Relaxed structures: P4/mmm MnAl(201) on Cmce BaSiN2(010)

2 cells of MnAl(201) on 1 of BaSiN2(010), with [010] along [100]; the film is strained by +0.3% and +0.0% in the plane and −0.2% along its normal. The learned potential PET-MAD placed the film on the substrate, for up to three pairs of terminations. DFT then relaxed up to 6 Å on each side of the interface, with the rest of the substrate held and the rest of the film rigid, and the same atoms of each slab alone.

The strained slab of P4/mmm MnAl(201) alone (18 Al and 18 Mn atoms), relaxed in r2SCAN+rVV10:
36
Lattice="5.5994 0 0 0 7.5741 0 0 0 25.6" pbc="T T F"
Al 1.397 1.939 7.322
Al 4.197 1.939 7.322
Mn 2.797 4.11 7.907
Mn 5.597 4.11 7.907
Al 1.397 6.329 8.455
Al 4.197 6.329 8.455
Mn 2.797 0.847 9.215
Mn 5.597 0.847 9.215
Al 1.397 2.99 9.886
Al 4.197 2.99 9.886
Mn 2.797 5.172 10.519
Mn 5.596 5.172 10.519
Al 1.397 7.309 11.151
Al 4.197 7.309 11.151
Mn 2.797 1.884 11.831
Mn 5.597 1.884 11.831
Al 1.397 4.04 12.461
Al 4.197 4.04 12.461
Mn 2.797 6.184 13.124
Mn 5.597 6.184 13.124
Al 1.397 0.761 13.771
Al 4.197 0.761 13.771
Mn 2.797 2.911 14.418
Mn 5.597 2.911 14.418
Al 1.397 5.062 15.066
Al 4.197 5.062 15.066
Mn 2.797 7.213 15.713
Mn 5.597 7.213 15.713
Al 1.397 1.789 16.36
Al 4.197 1.789 16.36
Mn 2.797 3.94 17.007
Mn 5.597 3.94 17.007
Al 1.397 6.09 17.655
Al 4.197 6.09 17.655
Mn 2.797 0.667 18.302
Mn 5.597 0.667 18.302

The strained slab of P4/mmm MnAl(201) alone (18 Al and 18 Mn atoms), relaxed in r2SCAN+rVV10:
36
Lattice="5.5994 0 0 0 7.5741 0 0 0 25.6" pbc="T T F"
Mn 1.411 1.775 7.279
Mn 4.21 1.775 7.279
Al 0.011 3.954 7.851
Al 2.811 3.954 7.851
Mn 1.411 6.198 8.4
Mn 4.211 6.198 8.4
Al 0.012 0.741 9.26
Al 2.811 0.741 9.26
Mn 1.411 2.889 9.919
Mn 4.211 2.889 9.919
Al 0.011 5.042 10.459
Al 2.811 5.042 10.459
Mn 1.412 7.177 11.157
Mn 4.211 7.177 11.157
Al 0.011 1.759 11.838
Al 2.811 1.759 11.838
Mn 1.411 3.948 12.457
Mn 4.211 3.948 12.457
Al 0.011 6.074 13.124
Al 2.811 6.074 13.124
Mn 1.411 0.651 13.771
Mn 4.211 0.651 13.771
Al 0.011 2.801 14.418
Al 2.811 2.801 14.418
Mn 1.411 4.952 15.066
Mn 4.211 4.952 15.066
Al 0.011 7.103 15.713
Al 2.811 7.103 15.713
Mn 1.411 1.679 16.36
Mn 4.211 1.679 16.36
Al 0.011 3.83 17.007
Al 2.811 3.83 17.007
Mn 1.411 5.98 17.655
Mn 4.211 5.98 17.655
Al 0.011 0.557 18.302
Al 2.811 0.557 18.302
